Relaxed structures from a DFT study of an O vacancy near the interface of SiO2 on the polar faces of GaN

They can include metastable forms and reference structures, such as a clean host or a free molecule. Learned potentials proposed many of the starting structures, and made any amorphous part.

A periodic cell (Ga79H6N75O72Si33), relaxed in r2SCAN:
265
Lattice="11.4786 0 0 -0.4415 11.4701 0 0.483 -0.349 25.1699" pbc="T T T"
N 2.305 8.881 0.432
N 8.472 7.234 0.506
N 4.605 11.148 0.601
N 9.389 4.213 0.705
N 6.259 4.914 0.743
N 3.231 5.767 0.718
N 0.124 6.509 0.724
N 5.424 8.045 0.683
N 1.897 0.493 0.85
N 10.719 9.597 0.829
N 7.733 10.385 0.838
N 10.324 1.219 0.909
N 7.208 1.956 0.897
N 1.019 3.501 0.854
N 4.123 2.757 0.968
Ga 4.082 9.38 1.211
Ga 3.73 0.916 1.349
Ga 8.024 5.466 1.269
Ga 1.887 7.095 1.265
Ga 10.262 7.768 1.257
Ga 7.212 8.58 1.324
Ga 1.037 10.122 1.323
Ga 6.77 0.143 1.385
Ga 8.987 2.462 1.441
Ga 2.773 4.03 1.438
Ga 11.13 4.769 1.369
Ga 5.009 6.237 1.369
Ga 0.572 1.735 1.505
Ga 5.894 3.22 1.526
Ga 9.463 10.921 1.498
N 1.908 7.08 3.247
N 10.261 7.81 3.248
N 4.104 9.349 3.214
N 6.768 0.151 3.346
N 3.691 0.922 3.331
N 11.156 4.755 3.328
N 8.072 5.528 3.261
N 5.001 6.288 3.311
N 7.205 8.568 3.279
N 1.032 10.103 3.284
N 0.594 1.71 3.425
N 8.965 2.467 3.393
N 5.886 3.223 3.439
N 2.778 4.011 3.372
N 9.429 10.878 3.421
Ga 3.23 5.807 3.944
Ga 0.13 6.557 3.904
Ga 8.519 7.293 3.944
Ga 5.428 8.082 3.92
Ga 2.362 8.848 3.928
Ga 1.924 0.41 3.967
Ga 10.3 1.2 4.033
Ga 7.206 1.93 4.015
Ga 4.1 2.712 3.998
Ga 1.011 3.506 4.002
Ga 9.384 4.269 3.97
Ga 6.329 5.031 3.985
Ga 10.752 9.573 3.953
Ga 7.65 10.345 3.979
Ga 4.559 11.11 3.956
N 1.91 0.414 5.922
N 4.1 2.725 5.947
N 1.013 3.494 5.936
N 9.382 4.267 5.923
N 6.321 5.034 5.934
N 3.248 5.801 5.89
N 0.14 6.557 5.877
N 8.521 7.305 5.911
N 5.445 8.081 5.893
N 2.367 8.858 5.888
N 10.761 9.589 5.907
N 7.657 10.349 5.938
N 4.566 11.118 5.919
N 10.302 1.188 5.982
N 7.196 1.942 5.953
Ga 3.674 0.924 6.544
Ga 2.777 4.031 6.54
Ga 11.158 4.768 6.525
Ga 1.921 7.07 6.504
Ga 10.285 7.824 6.547
Ga 6.775 0.154 6.576
Ga 0.607 1.701 6.573
Ga 8.959 2.473 6.559
Ga 5.881 3.244 6.559
Ga 8.071 5.537 6.602
Ga 5.002 6.308 6.577
Ga 7.202 8.575 6.584
Ga 4.131 9.339 6.568
Ga 1.032 10.108 6.57
Ga 9.433 10.847 6.57
N 1.943 7.075 8.432
N 6.79 0.158 8.53
N 3.673 0.934 8.491
N 0.623 1.702 8.542
N 8.949 2.461 8.495
N 5.876 3.252 8.507
N 2.757 4.053 8.478
N 11.148 4.755 8.467
N 5.011 6.309 8.544
N 10.28 7.834 8.504
N 4.147 9.339 8.534
N 1.038 10.118 8.544
N 9.46 10.835 8.529
N 8.057 5.53 8.571
N 7.212 8.58 8.553
Ga 0.174 6.556 9.008
Ga 10.288 1.186 9.068
Ga 4.076 2.759 9.053
Ga 1.011 3.525 9.128
Ga 9.392 4.234 9.144
Ga 2.362 8.826 9.14
Ga 4.566 11.15 9.121
Ga 1.947 0.415 9.192
Ga 7.183 1.961 9.152
Ga 6.281 5.013 9.242
Ga 3.236 5.814 9.179
Ga 8.53 7.311 9.212
Ga 5.468 8.066 9.236
Ga 10.784 9.57 9.24
Ga 7.693 10.361 9.197
N 4.009 2.799 10.934
N 0.235 6.547 10.876
N 10.297 1.186 10.981
N 7.147 1.96 11.106
N 0.954 3.524 11.137
N 9.377 4.199 11.086
N 3.242 5.82 11.108
N 2.392 8.835 11.072
N 7.761 10.385 11.14
N 4.545 11.184 11.075
N 8.531 7.292 11.194
N 1.963 0.451 11.258
N 6.228 4.984 11.254
N 5.483 8.095 11.264
N 10.86 9.504 11.287
Ga 0.548 1.698 11.485
Ga 11.118 4.872 11.601
Ga 4.123 9.402 11.568
Ga 6.801 0.16 11.733
Ga 3.78 1.076 11.733
Ga 8.945 2.41 11.725
Ga 5.741 3.141 11.715
Ga 10.371 7.625 11.684
Ga 2.76 4.052 11.775
Ga 8.034 5.464 11.763
Ga 1.904 7.054 11.78
Ga 9.555 10.881 11.767
Ga 7.279 8.638 11.917
Ga 4.93 6.305 11.974
Ga 1.182 10.089 11.957
O 10.645 6.008 13.08
O 4.859 2.01 13.174
H 2.718 3.966 13.297
H 1.66 7.096 13.292
O 10.699 -0.041 13.39
O 8.845 1.866 13.448
O 6.004 11.095 13.406
O 8.172 5.275 13.547
O 2.179 10.12 13.549
O 7.43 8.906 13.72
O 4.782 6.342 13.804
Si 9.595 5.522 14.242
Si 9.662 0.792 14.343
Si 6.912 10.264 14.458
Si 4.874 2.311 14.797
O 6.047 3.446 14.936
O 10.085 4.162 14.941
O 3.216 8.094 14.98
Si 2.656 9.626 15.045
O 8.181 11.17 14.961
Si 3.929 6.646 15.146
O 3.452 2.903 15.277
O 2.774 5.485 15.324
O 9.606 6.75 15.294
O 10.516 1.602 15.469
O 5.126 0.957 15.625
O 0.935 3.462 15.66
O 5.872 10.037 15.693
Si 10.849 3.126 15.918
Si 2.443 4.004 15.904
O 7.364 5.706 16.043
Si 4.47 10.835 15.976
O 1.427 9.641 16.117
Si 6.757 4.182 16.2
Si 8.491 6.842 16.448
O 4.795 6.695 16.556
O 7.882 3.169 16.749
O 8.137 8.418 16.663
O 10.435 9.826 16.827
O 5.601 4.341 17.329
Si 0.47 9.6 17.411
O 10.34 3.287 17.468
O 2.61 4.056 17.489
Si 8.966 9.565 17.476
O 4.131 10.717 17.558
O 8.027 10.865 17.694
Si 5.265 5.84 17.875
O 9.106 6.379 17.872
Si 8.825 3.11 18.074
O 0.573 8.178 18.219
O 0.886 10.798 18.448
O 6.6 6.328 18.707
O 8.602 1.719 18.849
Si 2.708 4.819 18.893
O 4.047 5.74 18.927
Si 7.969 0.24 18.997
O 9.347 9.109 18.993
Si 4.837 -0.203 19.052
O 6.378 0.263 19.138
O 8.365 4.274 19.118
O 1.429 5.784 19.117
Si 8.14 5.883 19.078
O 3.958 1.143 19.286
Si 0.994 7.29 19.52
Si 1.154 -0.189 19.999
O 2.809 3.618 19.951
O 4.011 10.042 20.064
O 2.288 7.985 20.198
O 1.617 1.337 20.292
Si 3.08 2.07 20.293
Si 9.4 10.043 20.326
O 8.089 10.98 20.339
O 10.642 11.072 20.389
O 8.614 6.555 20.462
O 11.234 7.135 20.582
Si 2.834 9.326 20.925
O 1.594 10.362 20.99
Si 9.785 7.332 21.274
O 9.486 8.914 21.463
O 3.93 2.194 21.663
O 5.346 0.058 22.332
O 3.215 8.906 22.453
Si 4.83 1.5 22.797
O 9.685 6.752 22.814
O 5.736 8.984 23.4
O 6.056 2.261 23.55
O 4.924 4.485 23.509
O 11.08 4.598 23.545
O 1.092 7.681 23.528
O 9.783 2.245 23.623
O 8.376 4.433 23.633
O 2.335 5.082 23.559
O 6.993 6.587 23.647
O 1.131 1.22 23.735
O 7.804 -0.227 23.795
O 4.298 6.93 23.801
Si 2.277 8.722 23.779
O 8.344 8.655 23.821
Ga 5.615 10.726 23.772
O 9.93 10.673 23.818
Ga 0.763 5.922 23.932
Si 8.551 7.068 23.93
O 1.661 10.235 23.859
O 3.71 1.068 23.958
Si 9.802 3.785 24.049
Ga 6.614 4.024 23.96
Ga 10.868 0.914 24.104
Si 3.787 5.408 24.09
Si 5.754 7.583 24.081
Si 8.463 10.19 24.235
Si 2.323 0.309 24.26
H 7.667 1.576 25.04
H 1.508 3.098 25
H 11.145 9.366 24.982
H 4.682 2.433 25.123

A periodic cell (Ga79H6N75O72Si33, charge +1, net moment 1 μB), relaxed in r2SCAN:
265
Lattice="11.4786 0 0 -0.4415 11.4701 0 0.483 -0.349 25.1699" pbc="T T T"
N 2.31 8.872 0.431
N 8.476 7.226 0.508
N 4.61 11.141 0.591
N 9.397 4.206 0.696
N 6.266 4.909 0.737
N 3.238 5.76 0.711
N 0.131 6.502 0.718
N 5.429 8.042 0.676
N 1.904 0.487 0.844
N 1.026 3.494 0.845
N 10.725 9.59 0.823
N 7.739 10.381 0.834
N 10.332 1.211 0.9
N 7.215 1.951 0.887
N 4.129 2.75 0.96
Ga 10.27 7.761 1.25
Ga 4.088 9.375 1.204
Ga 3.737 0.91 1.34
Ga 8.032 5.457 1.263
Ga 1.894 7.085 1.259
Ga 7.216 8.576 1.318
Ga 1.042 10.117 1.319
Ga 6.775 0.139 1.375
Ga 8.994 2.455 1.431
Ga 2.78 4.022 1.43
Ga 11.137 4.761 1.361
Ga 5.016 6.231 1.36
Ga 0.579 1.73 1.496
Ga 5.9 3.213 1.516
Ga 9.47 10.915 1.49
N 1.917 7.075 3.241
N 10.271 7.805 3.241
N 4.112 9.345 3.208
N 6.776 0.147 3.338
N 3.7 0.918 3.324
N 11.166 4.75 3.321
N 8.082 5.522 3.254
N 5.01 6.284 3.303
N 7.213 8.564 3.273
N 1.04 10.099 3.279
N 0.602 1.706 3.418
N 8.975 2.462 3.385
N 5.894 3.218 3.431
N 2.787 4.006 3.365
N 9.439 10.873 3.414
Ga 3.239 5.803 3.932
Ga 0.14 6.552 3.893
Ga 8.528 7.287 3.931
Ga 5.437 8.078 3.908
Ga 2.371 8.843 3.917
Ga 10.76 9.568 3.942
Ga 4.568 11.106 3.944
Ga 1.933 0.407 3.955
Ga 10.309 1.196 4.021
Ga 7.216 1.926 4.003
Ga 4.109 2.708 3.985
Ga 1.02 3.502 3.991
Ga 9.394 4.264 3.959
Ga 6.338 5.025 3.971
Ga 7.659 10.342 3.965
N 1.921 0.412 5.915
N 7.209 1.94 5.944
N 4.112 2.724 5.938
N 1.024 3.491 5.93
N 9.395 4.264 5.916
N 6.333 5.03 5.924
N 3.258 5.799 5.88
N 0.152 6.554 5.87
N 8.534 7.301 5.901
N 5.457 8.078 5.885
N 2.378 8.855 5.882
N 10.771 9.586 5.9
N 7.669 10.347 5.927
N 4.578 11.116 5.913
N 10.314 1.187 5.974
Ga 3.686 0.923 6.525
Ga 8.972 2.471 6.546
Ga 5.894 3.242 6.542
Ga 2.788 4.029 6.524
Ga 11.169 4.767 6.513
Ga 1.932 7.066 6.491
Ga 10.298 7.819 6.531
Ga 6.789 0.152 6.557
Ga 0.617 1.7 6.558
Ga 8.083 5.533 6.586
Ga 5.013 6.302 6.556
Ga 7.217 8.572 6.563
Ga 4.142 9.336 6.553
Ga 1.043 10.105 6.552
Ga 9.443 10.846 6.553
N 1.957 7.075 8.427
N 6.806 0.158 8.517
N 3.687 0.936 8.48
N 0.635 1.704 8.537
N 8.964 2.461 8.488
N 5.892 3.25 8.497
N 2.771 4.055 8.467
N 11.162 4.757 8.461
N 5.024 6.302 8.527
N 10.296 7.83 8.494
N 7.232 8.579 8.537
N 4.162 9.338 8.531
N 1.051 10.117 8.534
N 9.471 10.836 8.518
N 8.072 5.527 8.56
Ga 4.091 2.763 9.03
Ga 0.189 6.555 8.998
Ga 10.301 1.185 9.057
Ga 7.2 1.96 9.133
Ga 1.026 3.53 9.11
Ga 9.406 4.233 9.133
Ga 2.372 8.826 9.12
Ga 4.584 11.156 9.093
Ga 1.959 0.416 9.162
Ga 6.298 5.012 9.22
Ga 3.251 5.814 9.162
Ga 8.547 7.307 9.19
Ga 5.492 8.055 9.197
Ga 10.791 9.57 9.21
Ga 7.705 10.36 9.178
N 4.027 2.805 10.918
N 0.255 6.55 10.873
N 10.315 1.185 10.978
N 7.163 1.96 11.095
N 0.975 3.532 11.126
N 9.394 4.197 11.082
N 3.258 5.827 11.099
N 2.41 8.847 11.072
N 7.77 10.385 11.13
N 4.564 11.188 11.059
N 6.244 4.987 11.242
N 8.55 7.289 11.177
N 5.512 8.082 11.232
N 1.98 0.453 11.251
N 10.866 9.505 11.262
Ga 0.568 1.71 11.455
Ga 4.166 9.39 11.476
Ga 11.134 4.873 11.595
Ga 6.816 0.163 11.717
Ga 3.795 1.083 11.693
Ga 8.961 2.409 11.716
Ga 5.762 3.146 11.68
Ga 8.052 5.464 11.75
Ga 10.384 7.628 11.661
Ga 2.776 4.056 11.76
Ga 1.922 7.057 11.766
Ga 9.563 10.881 11.75
Ga 7.301 8.631 11.882
Ga 1.171 10.097 11.892
Ga 4.949 6.305 11.95
O 10.667 6.001 13.083
O 4.861 2.007 13.166
H 2.751 3.977 13.284
H 1.691 7.122 13.285
O 10.68 -0.088 13.396
O 8.844 1.843 13.436
O 6.012 11.111 13.404
O 8.178 5.3 13.54
O 2.033 10.088 13.601
O 7.43 8.897 13.696
O 4.78 6.388 13.791
Si 9.604 5.524 14.235
Si 9.665 0.777 14.334
Si 6.937 10.26 14.414
Si 4.868 2.352 14.763
O 6.047 3.464 14.926
O 10.068 4.153 14.936
O 3.24 8.107 15.045
Si 2.444 9.481 15.011
O 8.17 11.167 14.976
Si 3.959 6.621 15.154
O 3.449 2.905 15.279
O 2.784 5.489 15.318
O 9.621 6.744 15.302
O 10.524 1.591 15.454
O 5.133 0.987 15.621
O 0.928 3.47 15.644
O 5.868 10.011 15.666
Si 10.842 3.119 15.905
Si 2.432 4.007 15.901
O 7.377 5.696 16.048
Si 4.62 10.924 16.066
Si 6.766 4.179 16.203
O 1.425 9.655 16.212
Si 8.504 6.831 16.454
O 4.814 6.688 16.557
O 7.873 3.143 16.742
O 8.13 8.407 16.663
O 10.418 9.826 16.834
O 5.601 4.331 17.324
O 10.335 3.268 17.457
O 2.598 4.062 17.483
Si 0.414 9.601 17.492
Si 8.943 9.559 17.484
O 4.104 10.709 17.553
O 7.982 10.846 17.69
Si 5.27 5.826 17.885
O 9.112 6.379 17.882
Si 8.822 3.093 18.067
O 0.543 8.168 18.247
O 0.842 10.805 18.498
O 6.602 6.315 18.71
O 8.59 1.702 18.841
Si 2.699 4.814 18.894
O 4.04 5.734 18.92
Si 7.95 0.23 18.999
O 9.348 9.127 18.998
Si 4.808 -0.206 19.086
O 6.349 0.254 19.103
O 8.362 4.26 19.103
O 1.42 5.778 19.12
Si 8.143 5.87 19.084
O 3.918 1.126 19.284
Si 0.978 7.274 19.547
O 2.799 3.61 19.943
Si 1.125 -0.183 20.058
O 3.989 10.02 20.054
O 2.274 7.979 20.206
O 1.598 1.339 20.333
Si 3.063 2.069 20.313
O 8.056 10.967 20.339
Si 9.376 10.04 20.35
O 10.614 11.073 20.443
O 8.609 6.535 20.469
O 11.222 7.121 20.602
Si 2.819 9.312 20.945
O 1.587 10.357 21.012
Si 9.772 7.315 21.292
O 9.458 8.896 21.466
O 3.943 2.192 21.655
O 5.355 0.054 22.313
O 3.222 8.897 22.459
Si 4.84 1.492 22.794
O 9.684 6.739 22.825
O 5.739 8.974 23.383
O 6.063 2.254 23.545
O 4.931 4.477 23.498
O 11.086 4.589 23.533
O 2.342 5.07 23.549
O 1.101 7.668 23.521
O 9.79 2.236 23.614
O 8.382 4.425 23.625
O 6.994 6.576 23.644
O 1.138 1.205 23.72
O 7.808 -0.239 23.783
O 4.3 6.923 23.795
O 8.343 8.645 23.824
Si 2.282 8.709 23.789
Ga 5.619 10.716 23.76
O 9.933 10.663 23.806
O 3.716 1.053 23.945
Ga 0.771 5.908 23.929
Si 8.549 7.058 23.939
O 1.665 10.221 23.858
Si 9.809 3.776 24.04
Ga 6.62 4.021 23.955
Ga 10.873 0.905 24.096
Si 3.794 5.399 24.083
Si 5.756 7.577 24.074
Si 8.467 10.182 24.232
Si 2.328 0.298 24.255
H 7.674 1.571 25.031
H 1.516 3.092 24.991
H 11.151 9.36 24.975
H 4.689 2.427 25.114

A periodic cell (Ga79H6N75O72Si33, charge +2), relaxed in r2SCAN:
265
Lattice="11.4786 0 0 -0.4415 11.4701 0 0.483 -0.349 25.1699" pbc="T T T"
N 8.464 7.221 0.499
N 2.306 8.859 0.453
N 4.601 11.126 0.616
N 9.387 4.197 0.708
N 3.227 5.744 0.733
N 0.125 6.492 0.736
N 5.412 8.024 0.697
N 6.253 4.894 0.759
N 10.714 9.576 0.84
N 7.726 10.37 0.845
N 1.891 0.467 0.865
N 10.319 1.201 0.92
N 7.202 1.937 0.91
N 1.014 3.478 0.868
N 4.114 2.734 0.983
Ga 4.078 9.36 1.232
Ga 8.019 5.45 1.27
Ga 1.887 7.07 1.285
Ga 10.255 7.747 1.261
Ga 7.203 8.562 1.327
Ga 1.032 10.097 1.339
Ga 6.764 0.125 1.4
Ga 3.724 0.893 1.362
Ga 8.981 2.446 1.448
Ga 11.126 4.75 1.378
Ga 5.002 6.214 1.386
Ga 0.568 1.713 1.518
Ga 5.886 3.198 1.539
Ga 2.768 4.007 1.454
Ga 9.456 10.901 1.505
N 4.095 9.322 3.239
N 3.684 0.895 3.347
N 11.15 4.729 3.341
N 8.063 5.502 3.268
N 4.99 6.26 3.333
N 1.902 7.05 3.273
N 10.254 7.78 3.259
N 7.194 8.542 3.287
N 1.026 10.073 3.303
N 6.758 0.125 3.361
N 0.586 1.682 3.44
N 8.955 2.443 3.405
N 2.772 3.983 3.391
N 9.419 10.85 3.432
N 5.874 3.195 3.455
Ga 0.122 6.528 3.916
Ga 8.508 7.266 3.945
Ga 5.421 8.054 3.93
Ga 2.353 8.818 3.945
Ga 1.918 0.382 3.975
Ga 10.289 1.173 4.036
Ga 7.195 1.903 4.023
Ga 4.09 2.682 4.012
Ga 1.004 3.478 4.008
Ga 9.376 4.245 3.973
Ga 6.322 5 3.991
Ga 3.221 5.774 3.965
Ga 10.742 9.544 3.956
Ga 7.639 10.318 3.983
Ga 4.55 11.085 3.97
N 1.903 0.38 5.936
N 1.004 3.458 5.948
N 9.375 4.239 5.934
N 6.312 4.995 5.949
N 3.235 5.757 5.926
N 0.132 6.52 5.907
N 8.507 7.273 5.92
N 5.435 8.044 5.915
N 2.356 8.821 5.922
N 10.747 9.554 5.919
N 7.638 10.316 5.948
N 4.554 11.086 5.943
N 10.287 1.156 5.991
N 7.178 1.907 5.966
N 4.087 2.687 5.971
Ga 11.151 4.722 6.534
Ga 1.913 7.03 6.518
Ga 10.268 7.79 6.543
Ga 6.763 0.122 6.585
Ga 3.661 0.887 6.566
Ga 0.596 1.666 6.569
Ga 8.941 2.445 6.551
Ga 5.866 3.207 6.571
Ga 2.76 3.979 6.561
Ga 8.061 5.504 6.602
Ga 4.997 6.266 6.577
Ga 7.194 8.542 6.589
Ga 4.126 9.308 6.573
Ga 1.015 10.081 6.569
Ga 9.414 10.814 6.561
N 3.656 0.886 8.529
N 0.606 1.659 8.534
N 8.923 2.437 8.488
N 5.855 3.209 8.532
N 2.733 3.981 8.52
N 11.147 4.7 8.494
N 1.939 7.029 8.485
N 10.261 7.79 8.517
N 9.433 10.794 8.527
N 6.773 0.119 8.556
N 8.045 5.497 8.58
N 5.007 6.255 8.563
N 7.2 8.542 8.572
N 4.143 9.304 8.564
N 1.016 10.089 8.563
Ga 10.271 1.159 9.027
Ga 0.139 6.503 8.974
Ga 4.069 2.702 9.092
Ga 9.376 4.199 9.137
Ga 3.251 5.724 9.147
Ga 2.353 8.822 9.096
Ga 4.557 11.118 9.149
Ga 1.912 0.398 9.221
Ga 7.171 1.924 9.157
Ga 0.983 3.442 9.186
Ga 8.511 7.269 9.222
Ga 5.463 8.014 9.23
Ga 10.752 9.536 9.215
Ga 7.674 10.325 9.205
Ga 6.286 4.96 9.252
N 10.236 1.165 10.912
N 0.209 6.507 10.88
N 4.005 2.738 10.992
N 7.129 1.92 11.122
N 9.37 4.183 11.082
N 3.245 5.723 11.148
N 2.374 8.81 11.101
N 4.535 11.126 11.14
N 0.914 3.416 11.22
N 8.516 7.247 11.223
N 7.738 10.341 11.176
N 1.932 0.413 11.27
N 6.234 4.927 11.277
N 5.475 8.025 11.269
N 10.809 9.472 11.291
Ga 1.931 7.009 11.368
Ga 11.112 4.799 11.62
Ga 4.14 9.331 11.554
Ga 0.438 1.563 11.704
Ga 8.927 2.393 11.683
Ga 10.343 7.598 11.704
Ga 9.54 10.893 11.697
Ga 6.792 0.133 11.766
Ga 3.748 1.016 11.763
Ga 5.737 3.09 11.76
Ga 2.717 3.938 11.833
Ga 8.034 5.416 11.794
Ga 7.264 8.589 11.93
Ga 1.1 10.082 11.926
Ga 4.96 6.236 11.987
O 10.722 6.011 13.076
O 10.993 0.306 13.203
O 4.894 1.955 13.264
O 8.934 1.947 13.446
H 2.731 3.882 13.357
O 6.117 11.21 13.505
O 8.264 5.217 13.576
O 1.834 10.017 13.604
O 4.851 6.227 13.809
O 7.309 8.853 13.75
Si 9.685 5.518 14.246
Si 9.834 0.886 14.25
H 0.602 7.983 14.426
Si 7.058 10.3 14.43
O 3.11 7.941 14.634
Si 1.762 8.856 14.732
O 8.506 11.048 14.675
Si 5.012 2.397 14.841
O 6.068 3.643 14.804
O 10.255 4.196 14.947
Si 3.906 6.579 15.068
O 2.794 5.388 15.284
O 9.665 6.776 15.261
O 3.571 2.827 15.418
O 10.541 1.609 15.51
O 1.025 3.336 15.712
O 5.592 1.244 15.859
Si 10.922 3.127 15.949
O 7.289 5.964 15.925
O 6.192 10.264 15.854
Si 2.508 3.932 15.953
Si 6.761 4.416 16.058
O 1.657 9.451 16.233
Si 8.505 6.975 16.354
O 4.678 6.819 16.508
O 8.251 8.577 16.515
Si 5.753 -0.141 16.634
O 7.939 3.455 16.596
O 10.639 9.81 16.724
O 5.602 4.494 17.199
Si 9.15 9.658 17.326
Si 0.6 9.52 17.445
O 3.959 10.827 17.381
O 8.351 11.078 17.441
O 10.343 3.326 17.473
O 2.606 4.095 17.532
Si 5.219 5.96 17.808
O 9.05 6.504 17.799
Si 8.785 3.291 17.972
O 0.566 8.109 18.25
O 6.399 0.078 18.329
O 0.992 10.731 18.47
O 6.551 6.471 18.625
Si 8.067 0.325 18.69
O 8.379 1.881 18.67
Si 4.701 -0.243 18.942
Si 2.731 4.853 18.934
O 4.038 5.816 18.893
O 9.383 9.222 18.868
O 8.322 4.409 19.049
Si 8.084 6.021 19.012
O 1.429 5.76 19.243
O 4.15 1.202 19.326
Si 0.975 7.275 19.587
Si 1.174 -0.175 19.985
O 2.931 3.644 19.968
O 3.995 10.034 19.977
O 8.018 11.07 20.076
O 1.707 1.343 20.177
O 2.27 8.015 20.218
Si 9.366 10.132 20.216
Si 3.151 2.097 20.311
O 10.63 11.147 20.307
O 8.555 6.683 20.393
O 11.186 7.205 20.607
Si 2.821 9.34 20.952
O 1.608 10.411 21.015
Si 9.717 7.419 21.253
O 9.386 9.017 21.365
O 3.926 2.17 21.707
O 5.372 0.043 22.318
O 3.239 8.932 22.456
Si 4.842 1.467 22.829
O 9.624 6.8 22.763
O 5.713 8.966 23.412
O 4.929 4.481 23.511
O 11.043 4.638 23.535
O 1.14 7.643 23.506
O 6.052 2.243 23.579
O 9.808 2.245 23.614
O 8.367 4.425 23.637
O 2.333 5.028 23.576
O 1.141 1.186 23.733
O 6.968 6.576 23.654
O 7.798 -0.237 23.791
O 4.264 6.919 23.812
Si 2.304 8.695 23.799
O 8.322 8.655 23.815
Ga 5.612 10.706 23.79
O 9.924 10.666 23.821
Ga 0.778 5.899 23.947
Si 8.523 7.068 23.927
O 1.66 10.196 23.874
O 3.725 1.003 23.973
Ga 6.61 4.014 23.98
Ga 10.872 0.905 24.12
Si 9.798 3.783 24.05
Si 3.781 5.383 24.104
Si 5.728 7.565 24.096
Si 8.457 10.185 24.244
Si 2.322 0.272 24.277
H 1.511 3.077 25.014
H 11.144 9.349 24.993
H 7.655 1.556 25.053
H 4.677 2.414 25.137
